Relaxed crystal structures

CsAg6Cl12 (R-3), relaxed in r2SCAN+rVV10:
{"group": "R-3", "cell": {"a": 14.447, "c": 7.684}, "sites": [["Cs", "3a", 0, 0, 0], ["Ag", "18f", 0.0152, 0.5039, 0.2514], ["Cl", "18f", 0.0185, 0.7836, 0.8882], ["Cl", "18f", 0.0307, 0.8274, 0.3635]]}

Ce6MgS12 (R-3), relaxed in r2SCAN+rVV10:
{"group": "R-3", "cell": {"a": 12.103, "c": 11.102}, "sites": [["Ce", "18f", 0.0548, 0.2708, 0.6523], ["Mg", "3a", 0, 0, 0], ["S", "18f", 0.0361, 0.2193, 0.3963], ["S", "18f", 0.0459, 0.2051, 0.8897]]}

Li12Mg6Ga (R-3), relaxed in r2SCAN+rVV10:
{"group": "R-3", "cell": {"a": 10.558, "c": 12.05}, "sites": [["Li", "18f", 0.0419, 0.1771, 0.8143], ["Li", "18f", 0.0613, 0.8562, 0.4067], ["Mg", "18f", 0.0327, 0.4357, 0.7095], ["Ga", "3a", 0, 0, 0]]}

Zr6BI12 (R-3), relaxed in r2SCAN+rVV10:
{"group": "R-3", "cell": {"a": 14.618, "c": 10.037}, "sites": [["Zr", "18f", 0.0414, 0.1456, 0.8661], ["B", "3a", 0, 0, 0], ["I", "18f", 0.0222, 0.5862, 0.6656], ["I", "18f", 0.0511, 0.1779, 0.3262]]}

Ce6GaS12 (R-3), relaxed in r2SCAN+rVV10:
{"group": "R-3", "cell": {"a": 12.011, "c": 11.173}, "sites": [["Ce", "18f", 0.0545, 0.2716, 0.6503], ["Ga", "3a", 0, 0, 0], ["S", "18f", 0.0358, 0.2199, 0.3976], ["S", "18f", 0.0499, 0.197, 0.8887]]}

Ag6OsCl12 (R-3), relaxed in r2SCAN+rVV10:
{"group": "R-3", "cell": {"a": 11.367, "c": 11.61}, "sites": [["Ag", "18f", 0.0261, 0.2588, 0.6318], ["Os", "3a", 0, 0, 0], ["Cl", "18f", 0.0099, 0.208, 0.3852], ["Cl", "18f", 0.0364, 0.1816, 0.8859]]}

Ce7O12 (R-3), relaxed in r2SCAN+rVV10:
{"group": "R-3", "cell": {"a": 10.315, "c": 9.553}, "sites": [["Ce", "3a", 0, 0, 0], ["Ce", "18f", 0.0466, 0.2545, 0.6538], ["O", "18f", 0.0353, 0.2201, 0.3975], ["O", "18f", 0.0379, 0.2141, 0.8935]]}

Li12RhZn6 (R-3), relaxed in r2SCAN+rVV10:
{"group": "R-3", "cell": {"a": 9.391, "c": 12.039}, "sites": [["Li", "18f", 0.0362, 0.1872, 0.8154], ["Li", "18f", 0.062, 0.8427, 0.4118], ["Rh", "3a", 0, 0, 0], ["Zn", "18f", 0.0375, 0.4453, 0.6997]]}

Bi6IO12 (R-3), relaxed in r2SCAN+rVV10:
{"group": "R-3", "cell": {"a": 10.439, "c": 9.415}, "sites": [["Bi", "18f", 0.0452, 0.2392, 0.654], ["I", "3a", 0, 0, 0], ["O", "18f", 0.0409, 0.1761, 0.8821], ["O", "18f", 0.0381, 0.2016, 0.3905]]}

Au12TlSn6 (R-3), relaxed in r2SCAN+rVV10:
{"group": "R-3", "cell": {"a": 11.92, "c": 10.139}, "sites": [["Au", "18f", 0.0169, 0.1432, 0.3816], ["Au", "18f", 0.0517, 0.4967, 0.6659], ["Tl", "3a", 0, 0, 0], ["Sn", "18f", 0.0305, 0.7641, 0.2369]]}

Tl6TeO12 (R-3), relaxed in r2SCAN+rVV10:
{"group": "R-3", "cell": {"a": 9.679, "c": 9.472}, "sites": [["Tl", "18f", 0.0443, 0.258, 0.6506], ["Te", "3a", 0, 0, 0], ["O", "18f", 0.0231, 0.2242, 0.399], ["O", "18f", 0.0395, 0.1839, 0.8881]]}

Li12Mg6Al (R-3), relaxed in r2SCAN+rVV10:
{"group": "R-3", "cell": {"a": 10.614, "c": 12.16}, "sites": [["Li", "18f", 0.0418, 0.1788, 0.8128], ["Li", "18f", 0.0615, 0.8556, 0.4075], ["Mg", "18f", 0.0315, 0.4354, 0.7091], ["Al", "3a", 0, 0, 0]]}
